Relaxed crystal structures

SrLaO2(O2) (Cm), relaxed in r2SCAN:
{"group": "Cm", "cell": {"a": 6.924, "b": 4.14, "c": 7.007, "beta": 97.97}, "sites": [["Sr", "2a", 0, 0, 0], ["La", "2a", 0.3975, 0, 0.418], ["O", "2a", 0.0513, 0, 0.3739], ["O", "2a", 0.3538, 0, 0.0932], ["O", "2a", 0.6332, 0, 0.7701], ["O", "2a", 0.7708, 0, 0.654]]}

SrLaZnRuO6 (Pc), relaxed in HSE06:
{"group": "Pc", "cell": {"a": 5.573, "b": 5.625, "c": 9.64, "beta": 125.22}, "sites": [["Sr", "2a", 0, 0.2177, 0], ["La", "2a", 0.4865, 0.2919, 0.5011], ["Zn", "2a", 0.7441, 0.2438, 0.2506], ["Ru", "2a", 0.244, 0.2486, 0.7497], ["O", "2a", 0.0082, 0.4597, 0.7839], ["O", "2a", 0.0879, 0.0309, 0.2907], ["O", "2a", 0.4154, 0.4809, 0.2113], ["O", "2a", 0.4823, 0.0489, 0.709], ["O", "2a", 0.5484, 0.2703, 0.9897], ["O", "2a", 0.9228, 0.237, 0.5089]]}

Sr2La2MgMnO8 (Pmm2), relaxed in r2SCAN:
{"group": "Pmm2", "cell": {"a": 5.435, "b": 5.437, "c": 12.534}, "sites": [["Sr", "1a", 0, 0, 0], ["Sr", "1a", 0, 0, 0.2822], ["Sr", "1b", 0, 0.5, 0.4976], ["Sr", "1c", 0.5, 0, 0.7847], ["La", "1b", 0, 0.5, 0.7787], ["La", "1c", 0.5, 0, 0.5033], ["La", "1d", 0.5, 0.5, -0.0001], ["La", "1d", 0.5, 0.5, 0.2817], ["Mg", "1c", 0.5, 0, 0.1391], ["Mg", "1d", 0.5, 0.5, 0.6414], ["Mn", "1a", 0, 0, 0.6414], ["Mn", "1b", 0, 0.5, 0.1439], ["O", "1a", 0, 0, 0.484], ["O", "1a", 0, 0, 0.7978], ["O", "1b", 0, 0.5, 0.2978], ["O", "1b", 0, 0.5, 0.9757], ["O", "1c", 0.5, 0, 0.3178], ["O", "1c", 0.5, 0, 0.9749], ["O", "1d", 0.5, 0.5, 0.4673], ["O", "1d", 0.5, 0.5, 0.8144], ["O", "4i", 0.2406, 0.2443, 0.6414], ["O", "4i", 0.2455, 0.2632, 0.1425]]}

SrLaMnSbO6 (Pc), relaxed in r2SCAN:
{"group": "Pc", "cell": {"a": 5.685, "b": 5.758, "c": 9.865, "beta": 125.19}, "sites": [["Sr", "2a", 0, 0.2168, 0], ["La", "2a", 0.4814, 0.2938, 0.4988], ["Mn", "2a", 0.2426, 0.246, 0.7502], ["Sb", "2a", 0.7433, 0.2475, 0.2504], ["O", "2a", 0.0708, 0.0515, 0.2952], ["O", "2a", 0.4317, 0.457, 0.2129], ["O", "2a", 0.5048, 0.0353, 0.7046], ["O", "2a", 0.5751, 0.2763, 0.0099], ["O", "2a", 0.894, 0.2297, 0.4905], ["O", "2a", 0.9945, 0.4784, 0.794]]}

SrLaMnSbO6 (Pc), relaxed in HSE06:
{"group": "Pc", "cell": {"a": 5.674, "b": 5.776, "c": 9.854, "beta": 125.15}, "sites": [["Sr", "2a", 0, 0.2143, 0], ["La", "2a", 0.4788, 0.298, 0.4987], ["Mn", "2a", 0.2416, 0.2448, 0.7503], ["Sb", "2a", 0.7427, 0.2473, 0.2507], ["O", "2a", 0.0718, 0.0557, 0.2967], ["O", "2a", 0.4299, 0.4541, 0.2116], ["O", "2a", 0.5064, 0.0351, 0.7023], ["O", "2a", 0.5791, 0.28, 0.0119], ["O", "2a", 0.8872, 0.2269, 0.4886], ["O", "2a", 0.9934, 0.4796, 0.7969]]}

SrLaMnSbO6 (P21), relaxed in r2SCAN:
{"group": "P2_1", "cell": {"a": 5.689, "b": 5.748, "c": 9.882, "beta": 125.18}, "sites": [["Sr", "2a", 0.7603, 0.217, 0.0005], ["La", "2a", 0.2448, 0.2903, 0.4997], ["Mn", "2a", 0.0054, 0.2523, 0.7562], ["Sb", "2a", 0.4975, 0.2508, 0.2491], ["O", "2a", 0.827, 0.0469, 0.3007], ["O", "2a", 0.189, 0.4495, 0.2224], ["O", "2a", 0.2442, 0.0261, 0.6973], ["O", "2a", 0.7253, 0.4659, 0.7807], ["O", "2a", 0.3354, 0.2717, 0.0118], ["O", "2a", 0.6629, 0.2298, 0.493]]}
